Relaxed structures from a DFT study of interstitial H in amorphous InGaZnO4 (cooled at 270 K/ps)

They can include metastable forms and reference structures, such as a clean host or a free molecule. Learned potentials proposed many of the starting structures, and made any amorphous part.

A periodic cell (Ga24HIn24O96Zn24, charge -1), relaxed in r2SCAN:
169
Lattice="13.0094 0 0 0 13.0094 0 0 0 13.0094" pbc="T T T"
Zn 0.584 6.555 0.009
O 6.862 10.227 0.038
In 0.704 12.002 0.001
Ga 3.846 0.734 0.118
O 7.349 2.589 0.095
O 8.877 7.96 0.236
Ga 8.251 11.441 0.299
O 3.341 2.504 0.488
O 11.917 3.581 0.6
O 3.337 6.043 0.596
Zn 3.894 8.16 0.652
O 12.787 10.016 0.722
In 5.406 5.669 0.814
O 11.727 12.576 0.959
O 8.477 0.081 1.122
O 7.48 5.415 1.179
Zn 10.659 7.398 1.168
O 5.641 7.628 1.576
In 7.37 8.883 1.596
In 10.909 10.693 1.68
O 4.287 12.926 1.697
Ga 10.929 4.198 1.946
O 1.401 12.24 1.876
O 0.895 6.965 1.961
O 8.719 10.509 2.018
In 7.316 3.42 2.149
O 10.135 5.826 2.12
Zn 0.421 8.878 2.13
O 5.106 4.091 2.228
O 3.605 9.26 2.186
O 9.503 3.052 2.433
In 3.021 11.207 2.446
O 1.149 1.969 2.501
In 3.182 2.797 2.491
Zn 2.625 6.053 2.468
O 11.242 8.687 2.49
In 12.79 0.298 2.708
Zn 7.839 0.221 2.915
Zn 8.549 6.056 3.1
O 6.728 1.788 3.19
O 2.13 4.383 3.444
O 12.175 4.46 3.422
Ga 4.825 8.434 3.399
O 6.475 9.268 3.474
O 1.271 9.926 3.537
O 11.393 11.614 3.54
Zn 0.133 6.27 3.61
In 5.327 0.299 3.676
Ga 0.442 3.154 3.681
O 4.128 6.667 3.672
Zn 7.295 10.997 3.683
O 7.366 4.823 3.945
Zn 5.421 5.117 3.906
O 11.847 1.777 3.976
Ga 10.038 2.154 3.964
O 9.246 0.545 4.214
O 8.913 7.715 4.176
Ga 10.721 8.251 4.227
O 3.737 11.919 4.234
O 3.666 1.75 4.251
O 0.598 12.817 4.681
Zn 2.408 0.315 4.846
O 11.675 6.738 4.753
Ga 2.17 8.965 4.848
Ga 10.102 12.056 4.818
O 1.448 7.256 4.944
Zn 10.856 5.047 5.149
O 4.019 9.09 5.056
O 8.713 10.885 5.117
In 12.879 10.903 5.064
O 9.805 3.342 5.34
O 1.038 2.635 5.398
Zn 3.13 6.221 5.418
O 11.639 9.315 5.374
O 4.596 4.577 5.55
In 3.09 3.208 5.702
Zn 8.065 4.173 5.702
Zn 12.488 0.989 5.801
O 5.5 0.127 5.889
Ga 8.224 7.318 5.872
O 1.363 9.925 6.209
In 4.34 11.351 6.178
O 11.264 12.389 6.229
H 6.39 0.151 6.254
O 9.171 5.806 6.296
O 6.458 6.979 6.261
Zn 12.781 7.797 6.277
O 2.076 4.939 6.615
O 6.185 10.325 6.725
Ga 8.029 10.405 6.742
O 2.672 12.629 6.655
O 11.666 4.567 6.906
O 6.879 3.53 7.054
In 5.121 8.535 7.086
In 0.478 3.711 7.167
O 4.001 6.811 7.164
O 8.454 8.647 7.17
Zn 10.452 2.92 7.271
In 5.659 5.225 7.293
O 12.306 1.975 7.495
O 11.365 7.651 7.579
O 2.72 2.329 7.737
O 3.648 10.035 7.701
O 9.388 1.421 7.814
Zn 10.213 12.708 7.856
O 1.1 7.843 8.019
Ga 1.716 9.6 8.034
In 10.526 5.875 8.079
O 8.745 11.429 8.091
Ga 2.504 0.516 8.173
In 2.371 6.274 8.347
In 7.737 2.36 8.547
O 12.975 10.356 8.493
O 9.402 4.092 8.727
O 4.309 4.661 8.934
Zn 11.908 8.771 8.932
In 7.757 7.942 9.013
O 1.303 4.463 9.078
O 6.91 5.858 9.115
Ga 2.964 3.464 9.168
O 0.994 0.296 9.297
O 6.747 0.607 9.251
O 5.696 8.3 9.342
O 3.742 12.875 9.344
Zn 12.177 1.507 9.355
Zn 3.916 10.865 9.485
O 9.359 6.807 9.64
Ga 12.923 11.773 9.587
O 11.281 12.752 9.616
In 7.709 11.743 9.82
O 11.872 5.799 9.919
O 2.309 9.859 9.871
Ga 8.373 4.937 9.997
Ga 5.267 0.211 10.252
In 5.196 6.207 10.33
O 3.172 6.775 10.262
O 7.263 3.361 10.364
O 8.01 9.593 10.409
O 5.635 11.319 10.391
Ga 0.085 4.602 10.512
O 12.235 2.985 10.578
O 11.135 8.621 10.749
O 2.721 2.707 10.78
Ga 2.616 8.41 10.964
Zn 1.661 1.113 11.085
Ga 10.745 6.669 11.075
In 6.04 9.323 11.331
O 12.722 11.195 11.325
Zn 9.485 9.239 11.631
O 8.252 12.611 11.64
O 9.215 5.392 11.66
O 5.188 1.26 11.77
Ga 6.13 2.929 11.751
In 10.982 12.54 11.843
O 5.066 4.476 11.944
O 6.48 6.985 11.89
O 12.942 0.889 12.021
O 1.068 4.963 12.011
O 4.107 8.915 11.954
Zn 12.606 9.193 11.961
O 10.201 1.488 12.063
O 1.22 8.152 12.072
O 2.576 12.803 12.193
Ga 11.832 2.38 12.311
In 2.939 4.196 12.329
O 9.974 10.822 12.645
Ga 8.501 1.214 12.693
Ga 8.075 6.356 12.702
O 11.662 6.856 12.679

A periodic cell (Ga24HIn24O96Zn24, charge -1), relaxed in HSE06:
169
Lattice="13.0094 0 0 0 13.0094 0 0 0 13.0094" pbc="T T T"
O 6.862 10.232 0.014
In 0.705 12.003 0.022
Ga 3.843 0.745 0.132
O 7.354 2.584 0.086
O 8.853 7.961 0.241
Ga 8.246 11.454 0.285
O 3.329 2.509 0.512
O 11.881 3.573 0.594
O 3.344 6.03 0.587
Zn 3.936 8.185 0.636
O 12.765 10.018 0.722
In 5.392 5.653 0.831
O 11.745 12.572 0.978
O 8.489 0.085 1.109
O 7.458 5.397 1.154
Zn 10.638 7.39 1.17
O 5.653 7.622 1.543
In 7.355 8.908 1.569
In 10.9 10.698 1.678
O 4.286 12.92 1.698
O 1.398 12.204 1.894
Ga 10.922 4.192 1.956
O 0.89 6.963 1.954
O 8.722 10.511 1.985
In 7.318 3.418 2.144
O 10.125 5.817 2.124
Zn 0.405 8.875 2.125
O 5.103 4.085 2.233
O 3.632 9.282 2.172
In 3.044 11.216 2.445
O 1.154 1.948 2.523
In 3.175 2.8 2.51
O 9.501 3.056 2.457
Zn 2.628 6.06 2.454
O 11.223 8.691 2.488
In 12.802 0.286 2.724
Zn 7.852 0.238 2.899
Zn 8.555 6.056 3.123
O 6.713 1.789 3.16
O 2.112 4.386 3.415
O 12.173 4.441 3.425
Ga 4.824 8.432 3.392
O 6.48 9.247 3.445
O 1.272 9.902 3.536
O 11.388 11.604 3.543
Zn 0.149 6.247 3.608
In 5.342 0.285 3.674
Ga 0.446 3.143 3.688
O 4.147 6.661 3.653
Zn 7.266 10.992 3.703
O 7.372 4.812 3.941
Zn 5.422 5.093 3.914
O 11.853 1.763 3.981
Ga 10.048 2.152 3.978
O 9.255 0.544 4.206
O 8.929 7.703 4.206
Ga 10.732 8.243 4.226
O 3.737 11.919 4.237
O 3.666 1.757 4.258
O 11.694 6.737 4.748
O 0.593 12.8 4.694
Ga 2.173 8.952 4.849
Ga 10.099 12.053 4.819
Zn 2.408 0.309 4.853
O 1.473 7.239 4.927
O 4.019 9.075 5.042
In 12.891 10.88 5.027
O 8.705 10.894 5.127
Zn 10.87 5.051 5.173
O 1.054 2.646 5.404
O 9.817 3.331 5.357
Zn 3.143 6.208 5.411
O 11.647 9.313 5.367
O 4.595 4.564 5.561
In 3.105 3.188 5.732
Zn 8.077 4.173 5.707
Zn 12.471 0.972 5.81
O 5.499 0.126 5.888
Ga 8.239 7.317 5.898
H 6.39 0.143 6.242
O 1.363 9.925 6.199
In 4.344 11.355 6.172
O 11.235 12.401 6.236
O 9.186 5.805 6.304
O 6.476 6.975 6.288
Zn 12.78 7.794 6.282
O 2.094 4.919 6.627
O 6.18 10.314 6.691
Ga 8.021 10.407 6.746
O 2.696 12.64 6.665
O 11.68 4.583 6.926
O 6.885 3.544 7.069
In 5.124 8.533 7.079
In 0.48 3.719 7.158
O 4.017 6.807 7.156
O 8.445 8.654 7.186
Zn 10.448 2.932 7.293
In 5.659 5.228 7.299
O 12.31 1.991 7.494
O 11.37 7.647 7.593
O 3.655 10.036 7.677
O 2.747 2.326 7.753
O 9.385 1.439 7.868
Zn 10.192 12.715 7.868
O 1.133 7.826 7.969
Ga 1.714 9.587 8.02
In 10.534 5.879 8.095
O 8.712 11.441 8.098
Ga 2.517 0.519 8.183
In 2.389 6.27 8.333
O 12.982 10.348 8.511
In 7.719 2.362 8.554
O 9.405 4.114 8.732
O 4.308 4.666 8.937
Zn 11.852 8.807 8.93
In 7.754 7.942 9.022
O 1.302 4.469 9.07
O 6.902 5.863 9.125
Ga 2.959 3.475 9.174
O 1.001 0.294 9.297
O 6.729 0.616 9.256
Zn 12.182 1.501 9.35
O 5.707 8.31 9.324
O 3.736 12.876 9.367
Zn 3.916 10.867 9.462
O 9.357 6.819 9.633
Ga 12.935 11.773 9.592
O 11.296 12.742 9.624
O 2.321 9.843 9.842
In 7.692 11.753 9.823
O 11.861 5.788 9.938
Ga 8.367 4.945 9.993
O 3.186 6.789 10.236
Ga 5.263 0.211 10.266
In 5.195 6.213 10.327
O 7.261 3.365 10.363
O 8.001 9.601 10.402
O 5.633 11.32 10.378
Ga 0.09 4.6 10.51
O 12.248 2.979 10.581
O 2.708 2.722 10.785
O 11.117 8.629 10.755
Ga 2.619 8.41 10.951
Zn 1.657 1.113 11.094
Ga 10.736 6.673 11.077
In 6.039 9.328 11.312
O 12.751 11.207 11.335
Zn 9.473 9.261 11.632
O 8.185 12.62 11.641
O 9.194 5.421 11.651
O 5.175 1.272 11.774
Ga 6.133 2.936 11.753
O 6.477 7.004 11.857
O 4.11 8.924 11.931
In 11.024 12.545 11.854
O 12.931 0.887 12.031
O 5.063 4.474 11.952
O 1.079 4.961 12.003
O 1.219 8.153 12.047
Zn 12.606 9.194 11.96
O 10.2 1.462 12.054
O 2.562 12.819 12.225
Ga 11.817 2.379 12.303
In 2.94 4.188 12.342
O 9.973 10.859 12.624
Ga 8.495 1.205 12.679
Ga 8.046 6.367 12.697
O 11.653 6.877 12.676
Zn 0.579 6.56 13.004
